Relaxed crystal structures

Ti3VC3N (R3m), relaxed in r2SCAN:
{"group": "R3m", "cell": {"a": 3.014, "c": 29.394}, "sites": [["Ti", "3a", 0, 0, 0.1243], ["Ti", "3a", 0, 0, 0.8773], ["Ti", "3a", 0, 0, 0.3729], ["V", "3a", 0, 0, 0.6247], ["C", "3a", 0, 0, 0.9977], ["C", "3a", 0, 0, 0.2512], ["C", "3a", 0, 0, 0.7504], ["N", "3a", 0, 0, 0.5006]]}
